Relaxed structures from a DFT study of the aqueous cleavage of the As-O bond of As(OH)2-OAs(OH)2 (a cluster model of the native oxide of a III-V compound of As) by acid hydrolysis with H3O⁺; 3 further explicit waters

They can include metastable forms and fragments. Learned potentials proposed many of the starting structures.

The reactants' complex (2 As, 13 H and 9 O atoms, charge +1, singlet), relaxed in B3LYP-D4 in a continuum of water:
24
pbc="F F F"
O -0.935 -2.36 -1.594
As -1.873 -0.818 -1.841
O -0.451 -0.07 -2.701
O -1.432 -0.165 -0.203
As -2.346 1.125 0.662
O -1.018 2.382 0.507
O -1.754 0.451 2.25
O 1.058 1.602 -1.108
O 0.913 0.157 2.713
O 2.125 -0.077 0.461
O 1.529 -2.41 -0.428
H -1.514 -3.048 -1.222
H -0.757 0.342 -3.527
H -1.42 3.239 0.281
H -2.232 0.871 2.986
H 0.339 1.973 -0.54
H 0.568 1.033 -1.748
H -0.056 0.299 2.559
H 1.214 0.937 3.204
H 1.645 0.027 1.363
H 1.71 0.622 -0.193
H 0.641 -2.387 -0.868
H 1.897 -1.009 0.095
H 2.148 -2.717 -1.109

The products' complex (2 As, 13 H and 9 O atoms, charge +1, singlet), relaxed in B3LYP-D4 in a continuum of water:
24
pbc="F F F"
O 0.963 -1.815 -1.658
As 0.617 -2.856 -0.195
O -0.357 -1.673 0.764
O 2.264 -2.41 0.444
As 1.967 1.44 0.136
O 0.824 0.699 1.363
O 1.058 0.876 -1.363
O -1.36 2.493 1.334
O -2.448 -0.784 -0.732
O -1.416 1.506 -1.105
O 3.184 0.144 0.251
H 0.374 -2.075 -2.387
H 0.121 -0.815 0.949
H 0.072 1.319 1.502
H 1.038 -0.117 -1.446
H -1.45 1.959 -0.204
H 2.413 -2.825 1.311
H -1.163 3.438 1.441
H -3.269 -0.756 -0.217
H -1.763 -1.184 -0.134
H -0.42 1.281 -1.261
H -1.892 0.591 -0.977
H 2.801 -0.77 0.322
H -2.158 2.333 1.863

An intermediate (2 As, 13 H and 9 O atoms, charge +1, singlet), relaxed in B3LYP-D4 in a continuum of water:
24
pbc="F F F"
O -2.388 -1.976 -2.352
As -2.124 -0.233 -2.593
O -0.314 -0.378 -2.902
O -1.958 0.125 -0.777
As -0.591 -0.871 0.677
O 0.776 -0.577 -0.447
O -0.987 -2.501 -0.008
O 1.394 1.93 0.535
O 1.986 0.503 2.874
O -1.199 2.607 -0.267
O 0.924 -1.76 2.001
H -1.863 -2.311 -1.585
H -0.007 0.382 -3.426
H 0.462 -0.504 -1.389
H -1.638 -2.95 0.561
H 2.109 2.442 0.127
H 1.346 1.083 0.033
H -1.761 1.104 -0.617
H 1.858 1.099 2.099
H 2.939 0.514 3.052
H -0.28 2.473 0.066
H -1.677 3.033 0.46
H 1.581 -2.27 1.496
H 1.413 -0.965 2.382
